Relaxed crystal structures

Ta2ReMn (Fm-3m), relaxed in r2SCAN+rVV10:
{"group": "Fm-3m", "cell": {"a": 6.237}, "sites": [["Mn", "4a", 0, 0, 0], ["Re", "4b", 0.5, 0.5, 0.5], ["Ta", "8c", 0.25, 0.25, 0.25]]}

W3Mn (Fm-3m), relaxed in r2SCAN+rVV10:
{"group": "Fm-3m", "cell": {"a": 6.212}, "sites": [["Mn", "4a", 0, 0, 0], ["W", "4b", 0.5, 0.5, 0.5], ["W", "8c", 0.25, 0.25, 0.25]]}

MnGeAs2 (I-42d), relaxed in r2SCAN+rVV10:
{"group": "I-42d", "cell": {"a": 5.802, "c": 11.003}, "sites": [["Mn", "4a", 0, 0, 0], ["Ge", "4b", 0, 0, 0.5], ["As", "8d", 0.2614, 0.25, 0.125]]}

Mn4Si7 (P-4c2), relaxed in r2SCAN+rVV10:
{"group": "P-4c2", "cell": {"a": 5.452, "c": 17.154}, "sites": [["Mn", "2c", 0, 0, 0], ["Mn", "4i", 0, 0.5, 0.9349], ["Mn", "4h", 0.5, 0.5, 0.1302], ["Mn", "4i", 0, 0.5, 0.1913], ["Mn", "2a", 0, 0, 0.25], ["Si", "8j", 0.1559, 0.1977, 0.1132], ["Si", "8j", 0.3219, 0.8407, 0.1827], ["Si", "4e", 0.3339, 0.3339, 0.25], ["Si", "8j", 0.3465, 0.2282, 0.9604]]}

MnAlSi (C2/c), relaxed in r2SCAN+rVV10:
{"group": "C2/c", "cell": {"a": 4.485, "b": 7.694, "c": 4.751, "beta": 116.8}, "sites": [["Mn", "4e", 0, 0.8747, 0.25], ["Si", "4e", 0, 0.2034, 0.25], ["Al", "4e", 0, 0.5461, 0.25]]}

MnAlSi (F222), relaxed in r2SCAN+rVV10:
{"group": "F222", "cell": {"a": 8.421, "b": 4.499, "c": 7.749}, "sites": [["Mn", "4a", 0, 0, 0], ["Mn", "4c", 0.25, 0.25, 0.25], ["Al", "8g", 0, 0, 0.3297], ["Si", "8h", 0.25, 0.25, 0.5772]]}

Mn3Al2Si4 (I4/mmm), relaxed in r2SCAN+rVV10:
{"group": "I4/mmm", "cell": {"a": 3.02, "c": 23.147}, "sites": [["Mn", "2a", 0, 0, 0], ["Mn", "4e", 0, 0, 0.3437], ["Si", "4e", 0, 0, 0.4487], ["Si", "4e", 0, 0, 0.1083], ["Al", "4e", 0, 0, 0.2161]]}

Mn4Al5Si3 (P4mm), relaxed in r2SCAN+rVV10:
{"group": "P4mm", "cell": {"a": 3, "c": 16.469}, "sites": [["Mn", "1a", 0, 0, 0], ["Si", "1b", 0.5, 0.5, 0.0675], ["Si", "1a", 0, 0, 0.1494], ["Mn", "1b", 0.5, 0.5, 0.2161], ["Al", "1a", 0, 0, 0.3012], ["Al", "1b", 0.5, 0.5, 0.3984], ["Mn", "1a", 0, 0, 0.4833], ["Si", "1b", 0.5, 0.5, 0.5497], ["Al", "1a", 0, 0, 0.6415], ["Mn", "1b", 0.5, 0.5, 0.7288], ["Al", "1a", 0, 0, 0.8158], ["Al", "1b", 0.5, 0.5, 0.916]]}

ReMn3Al5Si3 (P4mm), relaxed in r2SCAN:
{"group": "P4mm", "cell": {"a": 3.074, "c": 16.343}, "sites": [["Mn", "1a", 0, 0, 0], ["Si", "1b", 0.5, 0.5, 0.0681], ["Si", "1a", 0, 0, 0.1485], ["Mn", "1b", 0.5, 0.5, 0.2163], ["Al", "1a", 0, 0, 0.3008], ["Al", "1b", 0.5, 0.5, 0.3946], ["Re", "1a", 0, 0, 0.4851], ["Si", "1b", 0.5, 0.5, 0.5591], ["Al", "1a", 0, 0, 0.6485], ["Mn", "1b", 0.5, 0.5, 0.7326], ["Al", "1a", 0, 0, 0.8192], ["Al", "1b", 0.5, 0.5, 0.9159]]}

Mn4Al3Si4 (I4/mmm), relaxed in r2SCAN:
{"group": "I4/mmm", "cell": {"a": 2.973, "c": 29.232}, "sites": [["Al", "2a", 0, 0, 0], ["Mn", "4e", 0, 0, 0.4478], ["Si", "4e", 0, 0, 0.0888], ["Si", "4e", 0, 0, 0.3639], ["Mn", "4e", 0, 0, 0.1741], ["Al", "4e", 0, 0, 0.278]]}

Mn6Al5Si6 (I4/mmm), relaxed in r2SCAN+rVV10:
{"group": "I4/mmm", "cell": {"a": 2.979, "c": 45.077}, "sites": [["Al", "2a", 0, 0, 0], ["Mn", "4e", 0, 0, 0.4665], ["Si", "4e", 0, 0, 0.0574], ["Si", "4e", 0, 0, 0.412], ["Mn", "4e", 0, 0, 0.1125], ["Al", "4e", 0, 0, 0.3565], ["Al", "4e", 0, 0, 0.1794], ["Mn", "4e", 0, 0, 0.2896], ["Si", "4e", 0, 0, 0.2349]]}

Mn4Al4Si3 (I4/mmm), relaxed in r2SCAN:
{"group": "I4/mmm", "cell": {"a": 3, "c": 29.775}, "sites": [["Si", "2a", 0, 0, 0], ["Mn", "4e", 0, 0, 0.458], ["Al", "4e", 0, 0, 0.0882], ["Al", "4e", 0, 0, 0.3568], ["Mn", "4e", 0, 0, 0.1902], ["Si", "4e", 0, 0, 0.2727]]}

Mn6Al6Si5 (I4/mmm), relaxed in r2SCAN+rVV10:
{"group": "I4/mmm", "cell": {"a": 2.993, "c": 45.646}, "sites": [["Si", "2a", 0, 0, 0], ["Mn", "4e", 0, 0, 0.4727], ["Al", "4e", 0, 0, 0.0574], ["Al", "4e", 0, 0, 0.4067], ["Mn", "4e", 0, 0, 0.1238], ["Si", "4e", 0, 0, 0.352], ["Si", "4e", 0, 0, 0.1777], ["Mn", "4e", 0, 0, 0.2981], ["Al", "4e", 0, 0, 0.2324]]}

Mn6Al5Si6 (I4mm), relaxed in r2SCAN+rVV10:
{"group": "I4mm", "cell": {"a": 2.972, "c": 45.299}, "sites": [["Si", "2a", 0, 0, 0], ["Mn", "2a", 0, 0, 0.5275], ["Al", "2a", 0, 0, 0.0574], ["Al", "2a", 0, 0, 0.5939], ["Mn", "2a", 0, 0, 0.125], ["Si", "2a", 0, 0, 0.6492], ["Si", "2a", 0, 0, 0.1793], ["Mn", "2a", 0, 0, 0.704], ["Al", "2a", 0, 0, 0.2345], ["Al", "2a", 0, 0, 0.7704], ["Mn", "2a", 0, 0, 0.3016], ["Si", "2a", 0, 0, 0.8257], ["Si", "2a", 0, 0, 0.3559], ["Mn", "2a", 0, 0, 0.8804], ["Al", "2a", 0, 0, 0.4111], ["Si", "2a", 0, 0, 0.9443], ["Mn", "2a", 0, 0, 0.4684]]}

Mn6Al5Si6 (Pmm2), relaxed in r2SCAN+rVV10:
{"group": "Pmm2", "cell": {"a": 8.956, "b": 2.968, "c": 7.907}, "sites": [["Mn", "1a", 0, 0, 0.228], ["Mn", "2e", 0.3306, 0, 0.2414], ["Mn", "2f", 0.1606, 0.5, 0.7816], ["Mn", "1d", 0.5, 0.5, 0.7887], ["Al", "2e", 0.3317, 0, 0.6097], ["Al", "2f", 0.1484, 0.5, 0.4306], ["Al", "1d", 0.5, 0.5, 0.4138], ["Si", "1a", 0, 0, 0.9215], ["Si", "2e", 0.3349, 0, 0.9295], ["Si", "2f", 0.1656, 0.5, 0.1022], ["Si", "1d", 0.5, 0.5, 0.1028]]}
